Relaxed structures from a DFT study of interstitial O in a stack of monoclinic HfO2(010) between W(110) electrodes with 5.6 more O per nm²

They can include metastable forms and reference structures, such as a clean host or a free molecule. Learned potentials proposed many of the starting structures, and made any amorphous part.

A periodic cell (Hf56O125W75), relaxed in r2SCAN:
256
Lattice="10.59 0 0 -1.6816 10.0883 0 -0.566 0.2273 30.3975" pbc="T T T"
W 2.512 0.903 0.041
W 5.655 6.866 0.03
W 2.661 3.527 0.067
W 0.234 5.522 0.092
W 3.066 8.837 0.071
W 10.471 0.114 0.152
W 6.397 0.479 2.151
W 9.1 1.153 2.222
W 3.956 2.492 2.229
W 6.652 3.164 2.157
W 9.349 3.832 2.211
W 1.447 4.505 2.249
W 4.178 5.181 2.207
W 6.887 5.858 2.159
W -1.017 6.543 2.21
W 1.684 7.185 2.244
W 4.436 7.88 2.163
W 7.144 8.547 2.179
W -0.732 9.218 2.245
W 1.987 9.877 2.201
W 1.215 1.832 2.272
W 2.428 0.807 4.45
W 5.163 1.483 4.394
W 7.866 2.15 4.44
W 2.701 3.499 4.441
W 5.426 4.168 4.413
W 8.131 4.846 4.45
W 2.961 6.188 4.419
W 5.671 6.854 4.427
W 8.38 7.53 4.446
W 3.22 8.886 4.419
W 5.924 9.544 4.432
W 10.312 0.135 4.467
W -0.03 2.834 4.457
W 0.234 5.512 4.487
W 0.496 8.203 4.459
W 3.917 2.473 6.618
W 6.647 3.166 6.649
W 4.187 5.15 6.639
W 2.038 9.885 6.626
W 6.386 0.448 6.682
W 9.103 1.146 6.716
W 1.21 1.817 6.655
W 9.349 3.835 6.739
W 1.455 4.496 6.674
W 6.915 5.839 6.658
W 1.756 7.201 6.682
W 4.444 7.847 6.675
W 7.165 8.544 6.694
W -0.737 9.195 6.708
W -0.997 6.508 6.761
W 2.423 0.772 8.827
W 5.148 1.532 8.815
W 5.325 4.176 8.771
W 5.619 6.888 8.777
W 0.637 8.256 8.767
W 5.861 9.59 8.835
W 10.36 0.16 8.887
W 7.743 2.141 8.916
W 2.665 3.374 8.904
W 2.935 6.065 8.854
W -0.007 2.858 8.954
W 8.061 4.791 8.994
W 0.386 5.507 8.963
W 8.247 7.486 8.995
W 3.195 8.835 8.997
O -0.457 7.16 10.113
O 4.935 8.293 10.197
O -0.77 4.483 10.287
O 4.713 5.688 10.363
O 8.175 8.957 10.463
O 7.819 0.745 10.562
O -0.257 1.513 10.618
O 7.786 3.371 10.627
O 1.825 5.884 10.64
O 7.649 6.213 10.667
O 2.056 8.507 10.733
O 2.43 0.672 10.817
O 5.119 0.875 10.756
O 3.075 3.325 10.894
Hf 6.558 2.045 11.672
Hf 1.431 2.202 11.664
Hf 5.946 7.125 11.73
Hf 0.716 7.256 11.844
Hf 7.657 10.149 12.034
Hf 8.422 4.821 12.079
Hf 3.163 4.955 12.069
Hf 2.23 10.103 12.169
O 6.024 8.899 12.636
O 6.645 3.872 12.721
O 1.398 3.988 12.656
O -0.703 6.221 12.924
O 0.619 8.938 12.881
O 4.618 6.301 13.002
O 0.119 1.254 13.1
O 7.994 1.314 13.126
O 5.354 1.289 13.223
O 7.236 6.277 13.195
O 1.978 6.357 13.223
O 2.712 1.378 13.253
O 9.352 3.808 13.516
O 3.298 8.864 13.458
O 8.524 8.927 13.475
O 4.006 3.91 13.597
Hf 4.949 9.949 14.224
Hf 0.51 4.886 14.271
Hf 5.799 4.911 14.291
Hf -0.368 10.047 14.355
Hf 9.354 2.097 14.661
Hf 3.235 7.207 14.716
Hf 8.503 7.239 14.662
Hf 3.984 2.176 14.766
O 0.593 3.061 15.115
O 4.998 8.223 15.287
O -0.364 8.262 15.338
O 5.75 3.205 15.368
O -0.852 5.85 15.649
O 7.903 0.73 15.668
O 2.633 0.786 15.74
O 1.821 5.784 15.684
O 7.12 5.796 15.691
O -0.069 0.743 15.807
O 5.274 0.734 15.767
O 4.475 5.821 15.775
O 8.467 3.143 16.101
O 2.3 8.248 16.118
O 7.609 8.259 16.142
O 3.06 3.279 16.198
Hf 6.712 2.128 16.828
Hf 0.574 7.145 16.823
Hf 5.933 7.167 16.842
Hf 1.29 2.468 17.02
O 0.102 4.121 17.345
Hf 8.646 4.823 17.268
Hf 2.279 9.982 17.257
Hf 7.605 9.984 17.293
Hf 3.247 4.951 17.359
O 6.839 3.874 17.849
O 0.574 8.886 17.915
O 5.867 8.923 17.912
O 5.417 1.259 18.274
O 1.965 6.299 18.309
O 4.641 6.326 18.318
O -0.704 6.386 18.31
O 2.775 1.213 18.37
O 0.093 1.315 18.36
O 8.05 1.273 18.377
O 7.285 6.327 18.351
O 2.05 3.663 18.58
O 4.42 3.837 18.574
O 3.222 8.905 18.735
O 8.509 8.939 18.762
O 9.067 3.988 19.106
Hf 0.488 4.799 19.326
Hf 5.963 4.909 19.368
Hf -0.33 9.977 19.397
Hf 4.93 9.975 19.408
Hf 4.015 2.234 19.767
Hf 3.228 7.183 19.842
Hf 8.557 7.173 19.841
Hf 9.284 2.144 19.925
O 5.847 3.197 20.512
O -0.33 8.256 20.516
O 4.947 8.255 20.53
O 0.417 3.168 20.571
O 1.811 5.808 20.829
O 7.887 0.732 20.915
O 2.596 0.752 20.886
O 5.228 0.794 20.945
O 4.48 5.794 20.945
O 7.136 5.811 20.908
O -0.039 0.735 21.027
O -0.817 5.811 20.998
O 3.137 3.2 21.3
O 2.314 8.249 21.327
O 7.612 8.246 21.361
O 8.447 3.113 21.501
Hf 1.394 2.116 22.001
Hf 6.673 2.141 22.025
Hf 0.591 7.161 21.959
Hf 5.889 7.195 21.983
Hf 3.163 4.94 22.369
Hf 8.468 4.937 22.434
Hf 2.317 9.987 22.408
Hf 7.599 9.963 22.473
O 1.432 3.871 23.068
O 6.705 3.88 23.122
O 0.587 8.9 23.124
O 5.872 8.899 23.161
O 2.78 1.273 23.499
O 5.425 1.265 23.531
O 1.967 6.33 23.487
O -0.699 6.35 23.497
O 4.607 6.352 23.48
O 0.127 1.245 23.573
O 8.055 1.242 23.6
O 7.258 6.327 23.57
O 4.085 3.903 23.859
O 9.352 3.886 23.924
O 3.243 8.926 23.935
O 8.501 8.913 24.007
Hf 0.532 4.932 24.518
Hf 5.823 4.961 24.547
Hf -0.325 9.901 24.563
Hf 4.952 9.938 24.627
Hf 3.994 2.193 24.976
Hf 9.295 2.169 25.041
Hf 3.265 7.166 25.003
Hf 8.543 7.166 25.088
O 0.412 3.228 25.647
O 5.641 3.326 25.77
O 1.873 5.772 25.948
O -0.376 8.274 25.852
O 4.94 8.256 25.854
O 2.533 0.797 25.969
O 7.82 0.78 26.12
O -0.784 5.782 26.085
O 4.501 5.815 26.134
O 7.15 5.777 26.064
O 5.178 0.909 26.303
O 2.972 3.232 26.355
O 8.223 3.251 26.385
O 2.265 8.315 26.401
O -0.176 0.88 26.504
O 7.495 8.275 26.576
Hf 0.764 7.019 27.128
Hf 1.267 2.341 27.245
Hf 6.588 2.328 27.22
Hf 5.965 6.982 27.192
Hf 2.04 10.01 27.419
Hf 7.39 9.98 27.612
Hf 3.482 4.739 27.671
Hf 8.863 4.768 27.691
O -0.502 3.163 28.303
O 2.42 6.352 28.416
O 2.321 1.047 28.469
O 1.928 3.78 28.503
O -0.238 5.955 28.502
O 7.516 1.03 28.65
O 4.792 3.049 28.595
O 7.681 6.32 28.633
O 1.024 8.575 28.639
O 7.305 3.698 28.724
O 5.059 5.779 28.691
O 5.959 8.367 28.865
O -1.822 9.059 29.002
O 3.399 10.232 29.028
W 4.61 1.761 30.348
W -0.52 3 30.27
W 7.82 7.685 30.279
W -0.128 8.48 30.324
W 5.4 9.825 30.305
W 7.458 2.346 30.371
W 4.82 4.385 30.351
W 7.591 5.05 30.363
W 2.387 6.421 30.393

A periodic cell (Hf56O125W75), relaxed in r2SCAN:
256
Lattice="10.59 0 0 -1.6816 10.0883 0 -0.566 0.2273 30.3975" pbc="T T T"
W 2.517 0.908 0.044
W 2.956 6.199 0.004
W 5.656 6.867 0.031
W 2.665 3.533 0.066
W 0.235 5.528 0.091
W 3.071 8.841 0.075
W 10.476 0.12 0.152
W 6.4 0.483 2.151
W 9.103 1.156 2.221
W 3.96 2.497 2.23
W 6.654 3.167 2.154
W 9.351 3.836 2.211
W 4.181 5.185 2.21
W 6.89 5.861 2.158
W -1.015 6.547 2.21
W 1.685 7.189 2.246
W 4.439 7.884 2.165
W 7.146 8.551 2.178
W -0.729 9.222 2.246
W 1.99 9.88 2.203
W 1.218 1.836 2.273
W 1.449 4.509 2.25
W 5.166 1.487 4.396
W 7.868 2.154 4.44
W 2.704 3.503 4.442
W 5.429 4.172 4.415
W 8.134 4.849 4.449
W 2.963 6.191 4.422
W 5.674 6.858 4.428
W 8.382 7.533 4.446
W 3.223 8.889 4.422
W 5.926 9.548 4.433
W 10.315 0.137 4.466
W 2.43 0.81 4.451
W -0.028 2.837 4.456
W 0.237 5.517 4.487
W 0.498 8.207 4.46
W 3.92 2.478 6.621
W 6.65 3.17 6.648
W 4.189 5.155 6.641
W 2.042 9.888 6.63
W 6.388 0.451 6.685
W 9.106 1.148 6.713
W 1.211 1.819 6.654
W 9.352 3.838 6.74
W 1.458 4.498 6.673
W 6.915 5.842 6.661
W 1.76 7.206 6.686
W 4.444 7.852 6.682
W 7.166 8.547 6.693
W -0.736 9.197 6.71
W -0.997 6.511 6.759
W 2.422 0.775 8.82
W 5.159 1.545 8.811
W 5.326 4.179 8.784
W 2.936 6.073 8.85
W 5.618 6.889 8.78
W 0.643 8.257 8.769
W 5.876 9.586 8.83
W 10.359 0.16 8.891
W 7.75 2.141 8.912
W 2.665 3.374 8.904
W -0.002 2.858 8.954
W 8.061 4.792 8.995
W 0.386 5.503 8.958
W 8.247 7.491 8.998
W 3.192 8.872 9.03
O -0.466 7.155 10.105
O 4.95 8.293 10.204
O -0.773 4.488 10.286
O 4.705 5.691 10.364
O 8.171 8.963 10.471
O 7.827 0.746 10.566
O -0.258 1.513 10.619
O 7.794 3.362 10.625
O 1.816 5.862 10.637
O 5.142 0.75 10.707
O 7.64 6.225 10.678
O 2.036 8.477 10.739
O 2.431 0.666 10.815
O 3.065 3.317 10.897
Hf 6.534 2.037 11.629
Hf 1.426 2.19 11.665
Hf 5.938 7.137 11.747
Hf 0.704 7.221 11.829
Hf 7.633 10.157 12.041
Hf 8.394 4.813 12.075
Hf 3.165 4.949 12.07
Hf 2.225 10.072 12.156
O 6.62 3.873 12.693
O 1.405 3.963 12.686
O 6.012 8.905 12.657
O 0.61 8.907 12.861
O -0.711 6.214 12.951
O 4.605 6.307 13.002
O 0.096 1.25 13.11
O 7.97 1.318 13.14
O 2.702 1.346 13.245
O 5.343 1.282 13.18
O 1.976 6.347 13.209
O 7.222 6.268 13.217
O 9.318 3.814 13.519
O 3.283 8.872 13.475
O 8.514 8.893 13.469
O 4.026 3.895 13.579
Hf 0.501 4.898 14.262
Hf 5.785 4.91 14.294
Hf -0.398 9.986 14.289
Hf 4.928 9.978 14.257
Hf 4.012 2.147 14.724
Hf 9.276 2.132 14.691
Hf 3.224 7.202 14.725
Hf 8.5 7.211 14.681
O 0.494 3.094 15.159
O -0.38 8.233 15.337
O 4.982 8.236 15.296
O 5.796 3.199 15.351
O 2.59 0.733 15.707
O 7.851 0.788 15.715
O -0.834 5.797 15.709
O 1.806 5.817 15.659
O 7.104 5.781 15.722
O -0.085 0.735 15.781
O 5.232 0.742 15.77
O 4.453 5.816 15.769
O 3.044 3.185 16.113
O 2.31 8.272 16.131
O 7.578 8.252 16.124
O 8.486 3.2 16.171
Hf 1.326 2.146 16.8
Hf 0.608 7.166 16.846
Hf 5.879 7.167 16.836
Hf 6.644 2.245 16.951
Hf 8.607 4.923 17.315
Hf 2.306 9.983 17.297
Hf 7.56 9.966 17.298
Hf 3.143 4.803 17.361
O 1.107 4.003 17.547
O 0.574 8.936 17.915
O 5.854 8.902 17.921
O 4.718 3.642 18.076
O 7.08 3.84 18.111
O 5.417 1.201 18.311
O 0.099 1.271 18.3
O 2.733 1.323 18.314
O -0.661 6.328 18.296
O 4.614 6.275 18.329
O 7.284 6.334 18.335
O 1.961 6.388 18.327
O 8.053 1.258 18.401
O 9.482 3.881 18.819
O 3.222 8.888 18.75
O 8.509 8.922 18.752
O 2.756 4.102 19.292
Hf 5.899 4.943 19.34
Hf 0.709 4.813 19.407
Hf -0.33 9.991 19.413
Hf 4.928 9.977 19.448
Hf 3.942 2.452 19.687
Hf 3.236 7.157 19.846
Hf 8.577 7.181 19.85
Hf 9.36 2.149 19.875
O 0.54 3.129 20.549
O 5.727 3.257 20.489
O 4.971 8.232 20.525
O -0.321 8.255 20.507
O 2.615 0.747 20.857
O 7.924 0.75 20.92
O 7.142 5.819 20.861
O 1.824 5.861 20.927
O -0.026 0.738 21.005
O 5.303 0.78 20.975
O -0.795 5.795 20.973
O 4.499 5.786 20.971
O 8.398 3.206 21.312
O 2.329 8.269 21.333
O 7.64 8.24 21.366
O 3.252 3.073 21.531
Hf 1.447 2.097 22.042
Hf 6.661 2.157 21.967
Hf 0.599 7.194 21.985
Hf 5.903 7.191 21.983
Hf 3.187 4.917 22.393
Hf 8.474 4.946 22.406
Hf 2.345 10.018 22.379
Hf 7.606 9.974 22.461
O 1.43 3.881 23.066
O 6.708 3.889 23.088
O 0.592 8.917 23.126
O 5.888 8.91 23.15
O 2.788 1.248 23.54
O 5.441 1.302 23.532
O 1.974 6.336 23.523
O -0.694 6.356 23.493
O 4.626 6.362 23.486
O 0.138 1.241 23.57
O 8.064 1.276 23.563
O 7.276 6.327 23.552
O 4.081 3.944 23.938
O 9.367 3.872 23.868
O 3.257 8.946 23.931
O 8.506 8.921 24.01
Hf 0.543 4.944 24.517
Hf 5.842 4.962 24.545
Hf -0.314 9.903 24.575
Hf 4.962 9.954 24.605
Hf 4.013 2.194 24.986
Hf 9.304 2.177 25.021
Hf 3.28 7.181 25
Hf 8.552 7.172 25.079
O 0.418 3.235 25.641
O 5.667 3.331 25.773
O -0.365 8.271 25.852
O 4.956 8.276 25.851
O 2.538 0.801 25.99
O 1.894 5.762 25.973
O 7.838 0.795 26.1
O -0.773 5.781 26.078
O 4.518 5.831 26.136
O 7.161 5.791 26.055
O 5.191 0.917 26.312
O 2.986 3.229 26.37
O 8.242 3.263 26.372
O 2.274 8.32 26.402
O -0.161 0.884 26.494
O 7.508 8.282 26.577
Hf 0.774 7.023 27.128
Hf 1.28 2.346 27.242
Hf 6.609 2.332 27.214
Hf 5.974 6.992 27.188
Hf 2.052 10.015 27.423
Hf 7.406 9.989 27.599
Hf 3.474 4.764 27.657
Hf 8.875 4.773 27.687
O -0.495 3.166 28.303
O 2.422 6.369 28.425
O 2.337 1.061 28.479
O 1.932 3.791 28.504
O -0.233 5.962 28.501
O 7.528 1.027 28.643
O 4.803 3.051 28.61
O 7.685 6.321 28.629
O 1.027 8.584 28.64
O 7.317 3.699 28.72
O 5.058 5.784 28.688
O 5.974 8.364 28.877
O -1.82 9.068 28.999
O 3.413 10.231 29.035
W 4.613 1.765 30.346
W -0.515 3.004 30.269
W 4.82 4.39 30.346
W 7.82 7.69 30.273
W -0.127 8.483 30.321
W 5.4 9.829 30.304
W 7.467 2.347 30.367
W 7.595 5.054 30.36

A periodic cell (Hf56O125W75), relaxed in r2SCAN:
256
Lattice="10.59 0 0 -1.6816 10.0883 0 -0.566 0.2273 30.3975" pbc="T T T"
W 2.511 0.907 0.044
W 2.948 6.199 0.006
W 5.65 6.865 0.034
W 2.658 3.533 0.068
W 0.225 5.53 0.09
W 3.069 8.839 0.076
W 10.471 0.123 0.159
W 6.395 0.481 2.153
W 9.097 1.155 2.223
W 3.954 2.495 2.231
W 6.649 3.166 2.154
W 9.345 3.834 2.212
W 4.175 5.184 2.213
W 6.885 5.859 2.158
W -1.021 6.545 2.212
W 1.678 7.189 2.247
W 4.433 7.883 2.168
W 7.139 8.549 2.179
W -0.736 9.221 2.245
W 1.984 9.879 2.204
W 1.213 1.836 2.276
W 1.442 4.509 2.252
W 5.16 1.485 4.396
W 7.863 2.153 4.442
W 2.699 3.501 4.443
W 5.424 4.171 4.416
W 2.957 6.189 4.423
W 5.668 6.857 4.43
W 8.376 7.531 4.447
W 3.217 8.888 4.423
W 5.92 9.546 4.434
W 10.309 0.135 4.468
W 2.425 0.808 4.452
W -0.034 2.836 4.458
W 8.128 4.848 4.451
W 0.231 5.516 4.489
W 0.492 8.205 4.463
W 3.915 2.478 6.622
W 6.645 3.17 6.649
W 4.184 5.154 6.642
W 2.035 9.887 6.632
W 6.382 0.451 6.685
W 9.102 1.147 6.713
W 1.205 1.817 6.656
W 9.348 3.837 6.742
W 1.453 4.496 6.676
W 6.91 5.841 6.663
W 1.754 7.205 6.688
W 4.435 7.852 6.68
W 7.161 8.547 6.694
W -0.742 9.195 6.713
W -1.003 6.509 6.763
W 2.417 0.775 8.819
W 5.155 1.548 8.811
W 5.323 4.179 8.787
W 5.608 6.894 8.777
W 0.639 8.255 8.772
W 5.872 9.584 8.826
W 10.353 0.155 8.897
W 7.753 2.139 8.908
W 2.662 3.374 8.904
W 2.93 6.073 8.852
W -0.004 2.853 8.96
W 8.053 4.792 8.996
W 0.383 5.5 8.959
W 8.24 7.491 9.006
W 3.185 8.876 9.034
O -0.469 7.15 10.106
O 4.938 8.295 10.203
O -0.769 4.481 10.292
O 4.706 5.69 10.362
O 8.192 8.957 10.487
O 7.836 0.739 10.566
O -0.255 1.513 10.636
O 7.796 3.36 10.624
O 1.814 5.862 10.649
O 5.144 0.732 10.699
O 7.659 6.212 10.686
O 2.024 8.477 10.742
O 2.427 0.668 10.82
O 3.058 3.322 10.905
Hf 6.538 2.03 11.613
Hf 1.431 2.194 11.672
Hf 5.949 7.126 11.721
Hf 0.698 7.225 11.828
Hf 7.65 10.162 12.043
Hf 8.401 4.802 12.076
Hf 3.157 4.953 12.074
Hf 2.218 10.082 12.149
O 6.026 8.899 12.641
O 6.63 3.862 12.695
O 1.408 3.957 12.718
O 0.617 8.905 12.875
O -0.716 6.212 12.959
O 4.608 6.3 12.985
O 0.112 1.257 13.135
O 7.988 1.32 13.136
O 5.349 1.279 13.172
O 1.967 6.349 13.218
O 7.224 6.261 13.212
O 2.708 1.348 13.254
O 9.336 3.803 13.53
O 3.293 8.872 13.453
O 8.52 8.901 13.487
O 4.019 3.894 13.586
Hf 4.956 9.957 14.208
Hf 0.481 4.904 14.268
Hf 5.786 4.903 14.271
Hf -0.386 9.979 14.312
Hf 9.321 2.124 14.701
Hf 4.025 2.153 14.729
Hf 3.211 7.234 14.701
Hf 8.493 7.209 14.685
O 0.505 3.139 15.256
O 5.795 3.188 15.338
O -0.37 8.205 15.343
O 4.99 8.225 15.268
O 7.904 0.746 15.673
O 2.615 0.752 15.714
O -0.884 5.765 15.73
O 1.772 5.819 15.671
O 4.423 5.817 15.736
O 7.079 5.787 15.709
O -0.046 0.737 15.794
O 5.278 0.721 15.755
O 2.307 8.244 16.141
O 7.597 8.249 16.143
O 3.144 3.193 16.195
O 8.465 3.168 16.182
Hf 5.878 7.181 16.844
Hf 6.687 2.122 16.86
Hf 1.378 2.168 16.877
Hf 0.552 7.141 16.902
Hf 3.112 4.974 17.238
Hf 8.491 4.91 17.307
Hf 2.296 9.97 17.277
Hf 7.58 9.977 17.299
O 1.286 4.011 17.709
O 6.731 3.87 17.923
O 0.557 8.901 17.921
O 5.837 8.93 17.901
O 2.735 1.223 18.306
O 0.065 1.292 18.295
O 5.362 1.282 18.275
O -0.741 6.295 18.281
O 4.594 6.337 18.276
O 7.235 6.317 18.344
O 8.007 1.261 18.389
O 1.96 6.343 18.376
O 4.007 3.948 18.718
O 8.501 8.935 18.745
O 9.409 3.812 18.777
O 3.205 8.913 18.755
Hf 5.791 4.918 19.409
Hf -0.352 10.011 19.425
Hf 4.894 9.985 19.43
Hf 0.604 4.609 19.594
Hf 8.543 7.189 19.834
Hf 9.252 2.126 19.946
Hf 3.844 2.256 19.861
Hf 3.216 7.176 19.857
O 1.778 2.952 19.951
O 5.66 3.187 20.444
O 4.962 8.247 20.515
O -0.338 8.275 20.508
O 7.094 5.824 20.848
O 2.615 0.68 20.913
O 7.874 0.737 20.93
O 1.825 5.758 20.917
O -0.849 5.87 20.942
O 5.226 0.745 20.96
O -0.045 0.795 20.953
O 4.468 5.809 20.966
O 8.057 3.236 21.136
O -0.165 3.426 21.186
O 2.312 8.229 21.342
O 7.623 8.268 21.348
O 3.429 3.081 21.683
Hf 1.421 2.262 21.913
Hf 6.547 2.143 21.961
Hf 0.585 7.178 21.968
Hf 5.921 7.201 21.985
Hf 8.508 4.826 22.32
Hf 2.284 9.992 22.429
Hf 3.235 4.944 22.465
Hf 7.6 9.988 22.47
O 1.52 3.891 23.139
O 6.683 3.853 23.099
O 0.582 8.888 23.137
O 5.901 8.906 23.169
O 0.094 1.241 23.539
O 2.734 1.255 23.54
O 5.381 1.27 23.549
O -0.656 6.332 23.48
O 7.323 6.281 23.509
O 1.992 6.355 23.534
O 4.66 6.362 23.494
O 8.027 1.282 23.55
O 9.354 3.863 23.868
O 3.261 8.918 23.939
O 4.084 3.99 24.033
O 8.506 8.909 23.984
Hf 0.553 4.945 24.525
Hf -0.337 9.939 24.549
Hf 5.881 4.951 24.556
Hf 4.949 9.951 24.61
Hf 3.986 2.197 24.983
Hf 9.298 2.171 25
Hf 3.29 7.174 25.02
Hf 8.571 7.152 25.034
O 0.406 3.231 25.644
O 5.676 3.317 25.784
O -0.363 8.272 25.829
O 4.959 8.281 25.867
O 2.527 0.798 25.992
O 1.9 5.756 25.99
O 7.179 5.792 26.05
O 7.835 0.788 26.094
O -0.768 5.778 26.077
O 4.535 5.833 26.152
O 5.181 0.913 26.313
O 2.98 3.221 26.394
O 8.245 3.252 26.378
O 2.277 8.315 26.412
O -0.158 0.873 26.474
O 7.515 8.275 26.559
Hf 0.758 7.034 27.12
Hf 1.272 2.347 27.242
Hf 6.611 2.321 27.214
Hf 5.987 6.987 27.19
Hf 2.044 10.016 27.419
Hf 7.413 9.976 27.571
Hf 3.46 4.777 27.656
Hf 8.874 4.769 27.681
O -0.499 3.162 28.308
O 2.411 6.376 28.432
O 2.329 1.062 28.484
O 1.923 3.794 28.51
O -0.241 5.967 28.5
O 7.544 1.014 28.646
O 4.801 3.047 28.628
O 7.682 6.315 28.625
O 1.011 8.587 28.637
O 7.315 3.695 28.723
O 5.052 5.782 28.695
O 5.988 8.355 28.888
O -1.832 9.076 28.999
O 3.411 10.229 29.034
W 4.612 1.761 30.348
W -0.52 3.005 30.273
W 4.811 4.388 30.347
W 7.81 7.691 30.268
W -0.132 8.482 30.321
W 5.391 9.826 30.304
W 7.467 2.342 30.365
W 7.591 5.053 30.358
